Relaxed surfaces of Hg9Lu2Ge4F24 (P-1)

Miller indices refer to the conventional cell with roughly a = 5.2 Å, b = 5.2 Å, c = 26.5 Å, alpha = 93.3°, beta = 88.5°, gamma = 119.5°. A slab's termination, or an adsorbate's site, needn't be the most stable one. Unless it was free, the lattice is the bulk crystal's, which may come from another functional.

A (001) slab (48 F, 8 Ge, 18 Hg and 4 Lu atoms), relaxed in r2SCAN+D4 with the first 58 atoms held:
78
Lattice="5.1817 0 0 -0.0144 8.9365 0 0 0 41.9767" pbc="T T F"
F 4.278 1.76 13.171
F 1.945 2.9 13.177
F 4.1 4.351 13.174
F 1.68 6.229 13.171
F 4.529 7.368 13.177
F 1.502 8.819 13.174
Ge 3.443 3.003 14.076
Ge 0.845 7.472 14.076
F 2.851 1.684 15.265
F 4.886 3.145 15.262
F 2.598 4.176 15.266
F 0.253 6.152 15.265
F 2.288 7.614 15.262
F 0 8.645 15.266
Lu 3.452 0.019 16.48
Lu 0.854 4.488 16.48
F 1.674 0.312 17.628
F 4.603 1.401 17.633
F 1.488 2.804 17.63
F 4.258 4.781 17.628
F 2.005 5.869 17.633
F 4.072 7.272 17.63
Ge 0.863 1.503 18.839
Ge 3.447 5.972 18.839
F 0.168 0.168 19.72
F 2.368 1.566 19.718
F 0.058 2.771 19.726
F 2.752 4.637 19.72
F 4.952 6.034 19.718
F 2.642 7.239 19.726
Hg 4.299 1.464 22.347
Hg 4.31 4.452 22.349
Hg 1.701 5.932 22.347
Hg 1.711 8.92 22.349
Hg 1.736 2.971 22.351
Hg 4.32 7.439 22.351
F 0.795 1.664 24.972
F 3.667 2.869 24.979
F 0.685 4.267 24.978
F 3.379 6.132 24.972
F 1.069 7.337 24.979
F 3.269 8.735 24.978
Ge 5.172 2.932 25.859
Ge 2.574 7.4 25.859
F 4.548 1.631 27.067
F 1.433 3.034 27.064
F 4.361 4.123 27.069
F 1.949 6.099 27.067
F 4.016 7.502 27.064
F 1.763 8.591 27.069
Lu 2.583 4.416 28.218
Lu -0.015 8.884 28.218
F 3.437 0.259 29.432
F 1.15 1.29 29.436
F 3.184 2.751 29.432
F 0.839 4.727 29.432
F 3.733 5.758 29.436
F 0.586 7.219 29.432
Hg 0.848 0.779 7.853
Hg 3.393 2.922 8.717
Hg 0.733 7.467 10.395
Hg 3.102 5.784 10.668
Hg 3.568 0.163 10.804
Hg 0.395 4.372 10.789
Hg 1.139 1.668 10.939
Ge 2.59 1.437 30.621
Ge -0.003 5.896 30.625
F 1.92 0.111 31.539
F 4.096 1.54 31.502
F 1.767 2.704 31.502
F 4.523 4.546 31.524
F 1.493 5.992 31.532
F 4.349 7.134 31.542
Hg 4.258 0.196 33.948
Hg 0.358 2.648 33.885
Hg 2.616 4.276 33.92
Hg 1.903 7.64 33.979
Hg 4.86 5.931 34.189

A (001) slab (24 F, 4 Ge, 9 Hg and 2 Lu atoms), relaxed in r2SCAN+D4:
39
Lattice="5.1614 0 0 -2.5938 4.4858 0 0 0 39.2561" pbc="T T F"
Hg 0.853 1.482 7.059
Hg 3.432 2.981 8.205
Hg 0.843 4.471 8.157
F 1.663 0.223 10.502
F -0.659 1.413 10.501
F 1.532 2.827 10.501
Ge 0.845 1.488 11.383
F 0.229 0.182 12.589
F 2.283 1.608 12.59
F 0.022 2.678 12.587
Lu 3.422 2.989 13.759
F 4.038 1.316 14.953
F 1.672 3.305 14.958
F -0.599 4.355 14.956
Ge 3.434 0.005 16.147
F 4.931 0.093 17.046
F 2.612 1.259 17.046
F 0.169 3.155 17.054
Hg 1.721 0.015 19.63
Hg -0.85 1.502 19.628
Hg 1.741 2.99 19.626
F 0.85 1.745 22.21
F -1.469 2.912 22.21
F 0.7 4.336 22.202
Ge 0.028 3 23.109
F -0.576 1.689 24.304
F 1.468 3.135 24.3
F -0.804 4.186 24.298
Lu 0.04 0.015 25.497
F 3.44 0.327 26.669
F 1.18 1.397 26.666
F 3.234 2.823 26.667
Ge 2.618 1.517 27.873
F 1.93 0.178 28.755
F 4.121 1.592 28.755
F 1.8 2.782 28.754
Hg 0.031 0.024 31.051
Hg 0.025 3.019 31.099
Hg 2.609 1.523 32.197
